Relaxed structures from a DFT study of interstitial H near the interface of amorphous HfO2 on amorphous InGaZn4O7

They can include metastable forms and reference structures, such as a clean host or a free molecule. Learned potentials proposed many of the starting structures, and made any amorphous part.

A periodic cell (Ga11HHf40In11O157Zn44, net moment 1 μB), relaxed in r2SCAN:
264
Lattice="11 0 0 0 11 0 0 0 26.5684" pbc="T T T"
O 4.389 8.62 0.156
O 10.948 7.116 0.543
O 2.964 6.461 0.659
In 1.462 2.514 0.871
O 6.772 8.97 0.928
O 9.711 9.491 0.865
Zn 7.345 7.11 1.129
Zn 0.139 10.791 1.067
O 6.178 5.556 1.303
O 1.889 9.98 1.339
Zn 5.898 1.806 1.455
O 1.277 4.479 1.482
Zn 2.875 8.366 1.492
O 5.177 10.988 1.526
In 7.992 10.508 1.612
O 10.844 1.568 2.023
Zn 4.433 5.991 1.993
Zn 3.322 0.057 2.146
Zn 10.165 7.915 2.19
O 7.786 1.45 2.308
O 2.619 1.847 2.484
O 5.356 3.279 2.542
Zn 5.543 9.126 2.546
O 8.89 4.13 2.664
Zn 6.912 4.364 2.699
Ga 9.287 2.367 2.785
O 8.42 7.26 2.78
O 4.235 7.787 2.876
Zn 1.456 5.175 3.235
O 3.44 5.411 3.61
O 0.104 6.52 3.633
O 7.048 9.958 3.584
Zn 0.973 1.84 3.728
In 3.727 3.213 3.758
O 10.265 9.184 3.893
O 3.992 10.56 3.986
In 9.034 5.714 4.122
Zn 5.786 0.246 4.379
O 1.703 3.527 4.436
O 9.953 1.88 4.514
O 2.187 8.356 4.539
Zn 8.219 8.719 4.498
O 7.081 4.883 4.613
Ga 3.6 7.023 4.63
Zn 10.149 10.943 4.725
Ga 0.402 7.961 4.761
O 5.038 2.059 5.018
O 1.272 0.294 5.084
Ga 2.742 10.025 5.162
Zn 6.38 3.36 5.484
O 8.278 7.197 5.669
O 5.058 7.382 5.694
Zn 1.051 4.692 5.92
O 10.055 4.965 5.856
Zn 9.568 3.072 6.113
Zn 6.527 6.141 6.099
O 8.888 10.363 6.087
O 2.4 6.102 6.238
O 6.006 10.844 6.375
Ga 1.188 1.352 6.637
O 0.103 7.936 6.569
O 7.775 2.411 6.726
Zn 5.371 8.981 6.727
Zn 4.681 1.314 6.766
Ga 7.693 0.494 6.921
O 0.466 2.999 6.925
O 5.353 4.496 6.876
O 3.291 9.477 6.876
In 9.473 6.571 7.324
O 2.858 1.121 7.391
Zn 10.208 9.562 7.362
Zn 3.71 5.289 7.475
Zn 1.998 7.67 7.541
O 0.091 0.305 7.695
O 7.641 5.518 7.96
O 6.355 8.336 8.331
In 6.601 3.638 8.409
O 5.228 2.014 8.512
Ga 2.671 10.459 8.459
O 7.708 0.264 8.738
Zn 0.645 3.885 8.715
O 10.7 5.576 8.737
O 9.415 8.389 8.749
O 3.485 6.895 8.833
O 1.465 9.091 8.84
O 2.608 4.142 8.88
Zn 3.321 2.354 9.207
Ga 0.239 0.928 9.433
Zn 4.637 8.353 9.412
Zn 5.761 0.521 9.597
In 6.734 6.447 9.589
O 4.201 10.246 9.591
O 2.043 0.778 9.827
O 10.667 2.599 9.809
In 7.715 9.335 9.782
O 5.341 4.891 10.042
In 10.948 8.939 10.303
Zn 8.273 1.354 10.41
O 7.369 3.115 10.416
In 3.287 5.507 10.437
O 10.111 10.882 10.389
Ga 10.28 5.916 10.466
O 6.047 7.993 10.838
O 8.426 6.124 10.885
O 4.056 2.096 11.061
O 0.532 7.11 11.097
O 6.912 10.979 11.091
Zn 5.568 3.346 11.351
O 8.935 8.866 11.501
In 3.335 10.982 11.519
Zn 8.411 4.266 11.63
O 10.409 4.554 11.733
Zn 10.753 2.625 11.76
O 1.593 9.799 11.941
O 2.27 4.604 12.083
O 3.708 6.872 12.12
Zn 2.07 7.953 12.157
Zn 9.401 10.627 12.234
O 9.075 1.598 12.296
Zn 2.716 2.678 12.38
Zn 8.292 7.384 12.535
Ga 5.171 7.942 12.524
O 4.705 9.726 12.602
Zn 6.38 10.763 12.929
O 0.999 1.832 12.978
Zn 0.579 5.447 13.051
O 5.142 3.991 13.175
O 6.527 7.035 13.422
O 3.688 0.914 13.485
O 8.186 4.109 13.571
Zn 3.498 5.125 13.595
Zn 1.045 10.867 13.674
O 6.531 1.594 13.795
O 1.374 7.134 13.775
Ga 8.255 2.272 13.852
Zn 6.484 5.092 13.929
O 9.513 6.684 13.911
O 10.198 9.976 13.875
Zn 10.735 8.132 14.313
O 7.14 9.573 14.295
O 2.942 3.208 14.389
Zn 4.07 10.242 14.61
Hf 4.784 2.204 14.665
O 10.926 4.3 14.656
O 4.485 8.209 14.772
O 2.154 9.736 14.911
Hf 1.123 2.709 14.967
O 9.282 1.508 15.181
Hf 9.265 5.272 15.35
O 3.098 5.756 15.428
Hf 2.545 7.708 15.405
Hf 8.725 10.313 15.355
Hf 6.479 7.834 15.526
O 0.954 0.885 15.614
O 7.23 5.874 15.605
O 4.767 0.681 16.047
O 5.067 3.741 16.042
O 8.438 8.347 16.142
O 8.197 3.74 16.22
O 0.627 7.908 16.174
O 7.526 0.432 16.561
O 10.242 9.992 16.604
O 1.812 3.327 16.809
Hf 1.289 10.31 16.863
O 5.817 9.099 16.998
Hf 3.374 4.625 17.102
O 5.36 6.559 17.05
Hf 8.73 2.045 17.206
O 9.75 6.036 17.18
O 2.876 8.793 17.208
Hf 6.568 4.636 17.308
Hf 10.083 8.051 17.463
Hf 5.858 0.04 17.679
O 1.956 0.713 18.087
O 10.224 3.508 18.074
Hf 4.397 7.938 18.162
O 10.174 1.031 18.271
O 7.225 2.813 18.312
O 2.961 6.221 18.297
Hf 0.911 2.318 18.51
O 4.87 4.254 18.503
O 0.299 9.441 18.666
O 7.564 5.691 18.76
O 8.748 8.698 18.922
O 7.515 0.268 19.027
O 4.851 9.755 19.088
O 5.068 1.442 19.206
O 2.306 3.799 19.223
Hf 9.483 5.066 19.185
H 6.129 6.342 19.431
O 0.365 6.929 19.369
Hf 9.415 10.629 19.563
O 5.742 7.191 19.805
Hf 4.175 3.216 20.093
Hf 1.857 5.679 20.071
Hf 7.207 1.967 20.319
O 8.622 3.63 20.391
Hf 7.77 7.836 20.426
Hf 1.078 8.762 20.37
O 0.637 1.999 20.523
O 2.851 7.592 20.549
O 2.41 10.311 20.561
Hf 4.36 10.96 20.58
O 10.922 4.687 20.708
O 9.002 1.135 20.84
O 9.008 6.448 20.9
O 5.893 3.41 21.096
O 10.911 10.356 21.07
O 3.341 1.661 21.215
O 3.572 4.985 21.186
O 8.427 9.549 21.322
O 6.166 0.515 21.446
Hf 10.022 2.746 21.574
Hf 4.66 7.426 21.729
Hf 1.589 0.706 21.856
O 4.677 9.467 21.96
O 10.952 8.013 22.08
O 6.68 8.065 22.168
O 1.418 5.976 22.284
Hf 10.236 5.904 22.46
O 5.757 5.917 22.615
O 7.849 2.546 22.669
Hf 6.564 10.109 22.819
Hf 9.917 9.919 22.887
O 10.836 1.158 22.951
O 1.739 3.275 22.974
Hf 6.551 4.088 22.957
O 1.65 9.734 23.037
Hf 2.963 4.697 23.144
O 10.303 3.961 23.192
O 8.284 5.533 23.393
O 3.562 7.271 23.362
Hf 1.515 7.723 23.494
O 4.636 3.502 23.628
O 8.294 10.936 23.571
O 2.341 1.006 23.815
O 8.808 8.33 23.814
Hf 7.112 7.096 24.116
O 5.739 0.583 24.222
Hf 0.557 2.467 24.504
O 10.932 6.73 24.46
O 6.031 8.886 24.537
Hf 7.757 1.543 24.694
O 10.803 9.671 24.763
Hf 4.061 1.908 24.862
Zn 9.161 4.171 24.895
O 2.437 5.696 24.85
O 7.213 3.629 24.957
O 9.553 2.113 25.106
Hf 1.861 10.436 25.067
O 5.593 6.114 25.234
O 2.162 8.406 25.295
Hf 3.91 7.164 25.504
O 2.422 2.923 25.616
O 0.001 4.115 25.726
Hf 9.834 8.112 25.665
O 3.689 0.051 25.769
O 8.181 6.986 25.911
O 0.809 0.903 26.055
Hf 5.566 10.186 26.112
O 7.31 0.375 26.316
O 5.182 2.586 26.343
Zn 5.934 4.412 26.274
Hf 1.1 5.645 26.426

A periodic cell (Ga11HHf40In11O157Zn44, charge -1), relaxed in r2SCAN:
264
Lattice="11 0 0 0 11 0 0 0 26.5684" pbc="T T T"
O 4.332 8.596 0.173
O 10.914 7.149 0.603
O 2.872 6.513 0.658
In 1.535 2.537 0.767
O 6.726 8.983 0.939
O 9.677 9.533 0.929
Zn 0.129 10.82 1.037
Zn 7.307 7.123 1.147
O 6.13 5.559 1.314
Zn 5.891 1.775 1.369
O 1.315 4.472 1.423
Zn 2.793 8.371 1.465
O 1.787 9.958 1.579
In 7.948 10.526 1.608
O 5.13 10.971 1.577
Zn 4.382 6.06 1.933
O 10.887 1.614 1.983
Zn 3.283 0.045 2.166
Zn 10.148 7.984 2.21
O 7.812 1.445 2.351
O 2.646 1.879 2.419
O 5.459 3.205 2.573
O 8.924 4.138 2.64
Zn 5.508 9.145 2.555
Ga 9.325 2.371 2.743
Zn 6.945 4.377 2.664
O 8.415 7.263 2.796
O 4.206 7.808 2.886
Zn 1.487 5.165 3.174
O 3.468 5.407 3.581
O 7.045 9.947 3.595
Zn 1.006 1.846 3.671
In 3.769 3.214 3.693
O 0.139 6.496 3.652
O 10.267 9.166 3.934
O 3.998 10.596 4.02
In 9.073 5.71 4.106
Zn 5.806 0.266 4.355
O 1.748 3.52 4.405
O 9.996 1.883 4.485
Zn 8.22 8.704 4.485
O 7.129 4.882 4.591
Ga 3.621 7.028 4.607
O 2.2 8.356 4.575
Zn 10.169 10.949 4.718
Ga 0.422 7.945 4.768
O 5.049 2.069 5.014
O 1.292 0.303 5.074
Ga 2.753 10.027 5.169
Zn 6.409 3.354 5.434
O 8.312 7.194 5.676
O 5.077 7.376 5.69
O 10.085 4.96 5.848
Zn 1.081 4.685 5.875
Zn 9.605 3.062 6.077
Zn 6.572 6.149 6.068
O 8.929 10.39 6.104
O 2.425 6.098 6.198
O 6.049 10.832 6.358
Ga 1.222 1.347 6.629
O 0.131 7.931 6.579
Zn 4.718 1.28 6.741
O 7.816 2.416 6.696
Zn 5.408 8.974 6.733
O 5.436 4.524 6.83
Ga 7.717 0.498 6.943
O 0.502 2.994 6.894
O 3.326 9.473 6.874
In 9.519 6.571 7.328
O 2.896 1.11 7.38
Zn 3.779 5.299 7.371
Zn 10.233 9.572 7.379
Zn 2.042 7.681 7.517
O 0.137 0.311 7.705
O 7.711 5.521 7.973
O 6.409 8.329 8.328
O 5.324 2.022 8.428
In 6.67 3.653 8.373
Ga 2.717 10.448 8.461
O 7.768 0.276 8.75
Zn 0.724 3.88 8.682
O 2.696 4.118 8.743
O 10.767 5.564 8.721
O 3.559 6.904 8.751
O 9.443 8.39 8.753
O 1.494 9.093 8.824
Zn 3.396 2.347 9.162
Ga 0.301 0.931 9.445
Zn 4.706 8.339 9.437
In 6.83 6.466 9.61
O 4.254 10.226 9.572
Zn 5.742 0.639 9.722
O 2.106 0.774 9.825
O 10.783 2.618 9.819
In 7.742 9.362 9.801
O 5.446 4.879 9.964
In 3.384 5.485 10.297
In 10.995 8.943 10.318
Zn 8.352 1.333 10.43
O 7.476 3.11 10.362
O 10.165 10.891 10.393
Ga 10.365 5.899 10.46
O 4.276 1.956 10.912
O 8.515 6.109 10.881
O 6.111 8.001 10.855
O 0.597 7.112 11.063
O 6.965 10.985 11.101
Zn 5.677 3.318 11.288
O 8.996 8.872 11.502
In 3.389 10.917 11.502
Zn 8.483 4.255 11.64
O 10.502 4.563 11.748
Zn 10.877 2.647 11.78
O 2.489 4.407 11.84
O 1.636 9.768 11.911
O 3.776 6.893 11.971
Zn 2.107 7.919 12.2
O 9.183 1.6 12.295
Zn 9.491 10.619 12.275
Zn 2.882 2.583 12.367
Zn 8.367 7.389 12.565
Ga 5.214 7.932 12.609
O 4.778 9.741 12.617
O 1.111 1.85 12.99
Zn 6.489 10.723 12.962
O 5.209 3.913 13.069
Zn 3.59 5.165 13.245
Zn 0.384 5.552 13.192
O 3.736 1.004 13.36
O 6.612 6.984 13.391
O 8.218 4.08 13.549
Zn 1.137 10.84 13.72
O 6.65 1.551 13.785
O 1.467 7.055 13.782
Ga 8.364 2.256 13.869
O 9.652 6.666 13.885
O 10.284 9.974 13.906
Zn 6.491 5.027 13.98
O 7.322 9.559 14.284
Zn 10.884 8.151 14.37
Hf 4.891 2.191 14.604
O 3.029 3.199 14.632
Zn 4.101 10.18 14.64
O 10.935 4.242 14.671
O 4.635 8.198 14.72
O 2.222 9.625 14.861
Hf 1.165 2.662 15.005
O 3.447 5.739 14.996
O 9.391 1.528 15.22
Hf 9.312 5.274 15.398
Hf 2.684 7.564 15.54
Hf 6.608 7.848 15.542
Hf 8.86 10.295 15.453
O 1.101 0.822 15.589
O 7.33 5.883 15.559
O 4.791 0.653 15.941
O 5.292 3.75 15.892
O 0.717 7.795 16.15
O 8.226 3.766 16.23
O 8.573 8.335 16.182
O 7.601 0.425 16.592
Hf 3.428 4.57 16.646
O 10.411 9.95 16.665
O 1.754 3.376 16.863
Hf 1.477 10.271 16.908
O 5.608 6.614 17.029
O 5.98 9.137 17.013
O 3.103 8.956 17.099
Hf 8.714 2.089 17.226
O 9.822 6.008 17.178
Hf 6.589 4.725 17.345
O 3.007 6.433 17.326
Hf 10.256 7.992 17.523
Hf 5.824 0.052 17.645
O 1.917 0.771 18.14
O 10.162 3.5 18.142
Hf 4.528 7.889 18.146
O 10.079 1 18.324
O 7.16 2.819 18.291
O 4.674 4.311 18.317
Hf 0.844 2.361 18.576
O 0.689 9.18 18.584
O 7.663 5.717 18.723
O 4.652 9.928 18.931
O 7.345 0.24 19.076
O 8.961 8.671 19.05
O 5.018 1.552 19.203
Hf 9.49 5.122 19.232
O 2.08 3.891 19.405
O 0.225 6.693 19.364
Hf 9.21 10.687 19.621
H 3.699 6.911 19.69
O 5.825 7.639 19.808
Hf 4.048 3.307 20.006
Hf 7.039 2.018 20.291
O 8.508 3.622 20.403
Hf 7.702 7.81 20.419
Hf 4.249 0.008 20.518
O 0.413 1.993 20.545
Hf 1.543 5.56 20.472
Hf 0.964 8.828 20.483
O 2.302 10.339 20.672
O 8.8 1.148 20.907
O 10.751 4.642 20.91
O 8.842 6.344 21.031
O 10.728 10.347 21.043
O 3.188 1.742 21.061
O 5.754 3.454 21.079
O 2.319 7.525 21.254
O 3.383 4.889 21.389
O 8.228 9.593 21.36
O 6.005 0.573 21.478
Hf 4.584 7.33 21.533
Hf 9.821 2.754 21.638
O 4.642 9.413 21.788
Hf 1.477 0.822 21.862
O 10.807 7.889 22.092
O 6.637 8.007 22.247
O 5.7 5.872 22.523
O 1.195 5.697 22.56
O 7.733 2.549 22.731
Hf 10.002 5.937 22.657
Hf 6.465 10.05 22.716
O 1.492 2.982 22.857
Hf 9.863 9.849 22.927
O 10.715 1.07 23.049
Hf 6.39 4.072 22.979
O 1.283 9.691 23.006
O 10.118 3.9 23.326
Hf 2.734 4.396 23.29
O 3.644 7.365 23.392
Hf 1.578 7.627 23.351
O 4.525 3.405 23.629
O 8.14 5.462 23.562
O 8.185 10.834 23.632
O 2.52 0.789 23.679
O 8.829 8.179 23.79
Hf 6.997 7.103 24.113
O 5.636 0.582 24.275
Hf 0.291 2.48 24.539
O 10.933 6.746 24.564
O 5.981 8.912 24.562
Hf 7.648 1.483 24.664
Hf 4.006 1.781 24.855
O 2.425 5.694 24.859
O 10.635 9.76 24.884
Hf 1.734 10.402 24.944
O 7.033 3.538 25.027
Zn 8.96 4.146 25.033
O 5.527 6.072 25.225
O 2.113 8.433 25.203
O 9.396 2.076 25.259
O 2.275 2.981 25.341
Hf 3.867 7.176 25.446
Hf 9.795 8.1 25.688
O 10.859 4.145 25.795
O 3.554 0.012 25.861
O 8.111 7.038 25.944
O 0.811 0.933 26.032
Hf 5.469 10.167 26.129
Zn 5.78 4.38 26.302
O 7.141 0.466 26.394
O 4.888 2.623 26.435
Hf 1.023 5.691 26.387

A periodic cell (Ga11HHf40In11O157Zn44, charge -1), relaxed in r2SCAN:
264
Lattice="11 0 0 0 11 0 0 0 26.5684" pbc="T T T"
O 4.386 8.598 0.134
O 10.973 7.117 0.562
O 2.945 6.473 0.654
In 1.534 2.488 0.834
O 6.772 8.955 0.919
O 9.727 9.49 0.891
Zn 0.184 10.77 1.027
Zn 7.35 7.098 1.113
O 6.178 5.54 1.33
Zn 5.917 1.776 1.434
O 1.34 4.455 1.449
Zn 2.856 8.36 1.447
O 1.841 9.935 1.597
In 7.996 10.495 1.593
O 5.181 10.96 1.55
O 10.896 1.569 2.005
Zn 4.428 6.021 1.965
Zn 3.337 0.029 2.169
Zn 10.186 7.929 2.184
O 7.829 1.425 2.328
O 2.663 1.844 2.475
Zn 5.549 9.121 2.517
O 5.453 3.209 2.623
O 8.93 4.115 2.667
Zn 6.955 4.359 2.693
Ga 9.334 2.349 2.756
O 8.444 7.243 2.777
O 4.241 7.791 2.879
Zn 1.488 5.154 3.197
O 3.469 5.405 3.606
O 0.141 6.492 3.647
O 7.065 9.937 3.58
Zn 1.012 1.822 3.704
In 3.763 3.204 3.74
O 10.276 9.157 3.919
O 4.012 10.564 4.025
In 9.068 5.701 4.114
Zn 5.811 0.225 4.374
O 1.739 3.512 4.428
O 9.994 1.866 4.501
Zn 8.23 8.688 4.466
O 7.122 4.867 4.623
Ga 3.635 7.025 4.612
O 2.21 8.335 4.587
Zn 10.165 10.929 4.717
Ga 0.424 7.938 4.768
O 5.045 2.041 5.034
O 1.291 0.283 5.088
Ga 2.757 10.013 5.174
Zn 6.386 3.344 5.459
O 8.296 7.187 5.664
O 5.073 7.37 5.707
O 10.075 4.948 5.85
Zn 1.075 4.679 5.907
Zn 9.589 3.055 6.09
Zn 6.547 6.127 6.092
O 8.912 10.379 6.094
O 2.409 6.077 6.261
O 6.035 10.818 6.372
Ga 1.202 1.338 6.638
O 0.109 7.92 6.574
O 7.798 2.407 6.712
Zn 4.699 1.265 6.758
Zn 5.374 8.965 6.763
Ga 7.707 0.489 6.937
O 0.491 2.989 6.916
O 5.368 4.493 6.858
O 3.317 9.48 6.889
In 9.482 6.563 7.317
O 2.874 1.117 7.39
Zn 10.215 9.555 7.365
Zn 3.743 5.3 7.496
Zn 2.011 7.643 7.561
O 0.102 0.299 7.696
O 7.646 5.524 7.953
In 6.614 3.646 8.396
O 6.347 8.325 8.361
O 5.273 2.007 8.465
Ga 2.687 10.443 8.47
O 7.725 0.264 8.746
Zn 0.666 3.876 8.713
O 10.704 5.556 8.709
O 9.405 8.384 8.742
O 3.507 6.882 8.839
O 1.461 9.086 8.824
O 2.626 4.144 8.898
Zn 3.34 2.349 9.169
Ga 0.255 0.916 9.438
Zn 4.642 8.326 9.513
In 6.754 6.463 9.597
O 4.22 10.232 9.595
Zn 5.752 0.578 9.66
O 2.058 0.767 9.81
O 10.696 2.591 9.799
In 7.713 9.344 9.809
O 5.374 4.888 9.982
In 10.941 8.939 10.301
Zn 8.312 1.347 10.432
O 7.405 3.112 10.386
Ga 10.287 5.909 10.44
O 10.11 10.882 10.386
In 3.327 5.488 10.474
O 8.443 6.112 10.856
O 6.116 8.007 10.882
O 4.139 2.054 10.956
O 0.553 7.101 11.029
O 6.937 10.981 11.091
Zn 5.609 3.343 11.319
O 8.963 8.858 11.507
In 3.357 10.976 11.511
Zn 8.416 4.277 11.658
O 10.428 4.55 11.691
Zn 10.799 2.639 11.762
O 3.725 7.008 11.932
O 1.583 9.818 11.891
O 2.334 4.564 12.131
Zn 2.063 7.972 12.108
O 9.13 1.59 12.306
Zn 9.435 10.611 12.271
Zn 2.852 2.647 12.409
Zn 8.289 7.363 12.544
Ga 5.192 7.931 12.612
O 4.755 9.752 12.606
O 1.075 1.841 12.932
Zn 6.456 10.736 12.949
O 5.053 3.975 13.062
Zn 0.535 5.471 13.061
O 3.732 1.012 13.374
O 6.557 6.954 13.43
O 8.154 4.081 13.562
O 6.587 1.556 13.74
Zn 3.449 4.988 13.729
O 1.421 7.131 13.718
Zn 1.069 10.856 13.656
O 9.597 6.659 13.822
Ga 8.299 2.256 13.878
O 10.236 9.972 13.909
Zn 6.429 4.958 14.115
Zn 10.757 8.108 14.336
O 7.252 9.561 14.303
O 10.922 4.245 14.543
Zn 4.121 10.3 14.547
Hf 4.89 2.237 14.681
O 2.98 3.171 14.667
O 4.585 8.173 14.674
O 2.253 9.737 14.803
Hf 1.08 2.635 14.946
O 9.359 1.55 15.215
Hf 9.289 5.265 15.332
Hf 2.632 7.755 15.317
O 1.006 0.792 15.548
O 3.043 5.761 15.47
Hf 6.593 7.842 15.532
Hf 8.82 10.306 15.452
O 5.725 3.768 15.64
O 7.344 5.959 15.662
O 4.786 0.664 15.98
O 0.706 7.94 16.119
O 8.543 8.351 16.159
O 8.3 3.808 16.295
O 7.558 0.457 16.565
O 10.33 9.972 16.716
O 1.391 3.349 16.836
Hf 1.374 10.249 16.86
O 5.372 6.561 17.028
O 5.92 9.094 17.042
O 9.926 5.986 17.062
O 2.98 8.768 17.088
Hf 8.699 2.123 17.247
Hf 2.846 4.721 17.202
Hf 6.44 4.716 17.384
Hf 10.225 7.955 17.533
Hf 5.839 0.069 17.661
O 4.413 3.761 17.769
O 1.891 0.715 18.083
Hf 4.49 7.946 18.162
O 10.102 0.995 18.31
O 7.173 2.889 18.337
O 10.097 3.471 18.256
O 2.939 6.285 18.475
Hf 0.785 2.277 18.564
O 0.625 9.2 18.639
O 7.75 6.015 18.715
O 7.417 0.271 19.04
O 8.869 8.684 18.959
O 4.648 9.944 18.959
O 5.128 1.528 19.195
O 2.151 3.901 19.201
Hf 9.509 5.154 19.216
O 0.134 6.656 19.227
H 5.63 4.809 19.269
Hf 9.257 10.637 19.614
Hf 4.241 3.401 19.839
O 5.586 7.492 19.84
Hf 1.704 5.696 20.209
Hf 7.645 7.668 20.223
Hf 7.129 2.028 20.31
O 8.494 3.719 20.488
Hf 1.134 8.961 20.509
Hf 4.355 0.089 20.558
O 0.502 2.08 20.561
O 2.394 10.488 20.678
O 2.631 7.588 20.828
O 8.901 1.18 20.859
O 10.823 4.703 20.861
O 3.317 1.859 21.018
O 8.903 6.43 21.015
O 10.792 10.401 21.041
O 5.791 3.327 21.184
O 3.504 4.959 21.194
O 8.287 9.548 21.301
O 6.136 0.558 21.474
Hf 9.87 2.805 21.627
Hf 4.682 7.392 21.686
Hf 1.609 0.978 21.87
O 4.716 9.465 21.854
O 10.947 7.936 22.038
O 6.698 7.957 22.161
O 1.368 5.846 22.382
Hf 10.133 5.933 22.54
O 5.718 5.865 22.651
Hf 6.609 10.01 22.669
O 7.862 2.542 22.753
O 1.679 3.076 22.907
Hf 9.921 9.861 22.877
O 10.842 1.144 23.034
Hf 6.478 4.041 22.974
O 1.471 9.679 22.971
Hf 2.893 4.541 23.118
O 10.267 3.939 23.297
O 3.603 7.344 23.399
Hf 1.565 7.662 23.422
O 8.241 5.464 23.495
O 8.284 10.862 23.585
O 2.588 0.856 23.696
O 4.585 3.465 23.678
O 8.878 8.21 23.762
Hf 7.093 7.078 24.096
O 5.708 0.626 24.297
O 10.986 6.73 24.505
O 6.089 8.916 24.503
Hf 0.405 2.508 24.552
Hf 7.731 1.481 24.669
O 2.467 5.644 24.827
O 10.736 9.715 24.798
Hf 4.068 1.845 24.89
Hf 1.831 10.422 24.929
O 7.115 3.549 25.01
Zn 9.045 4.164 24.968
O 9.488 2.094 25.227
O 5.603 6.123 25.275
O 2.137 8.424 25.253
O 2.321 2.913 25.504
Hf 3.901 7.142 25.47
Hf 9.861 8.095 25.656
O 3.626 0.013 25.84
O 10.899 4.148 25.797
O 8.192 7.009 25.917
O 0.836 0.871 26.028
Hf 5.544 10.171 26.08
Zn 5.866 4.392 26.29
O 7.256 0.391 26.357
Hf 1.092 5.641 26.388
O 5.014 2.626 26.462
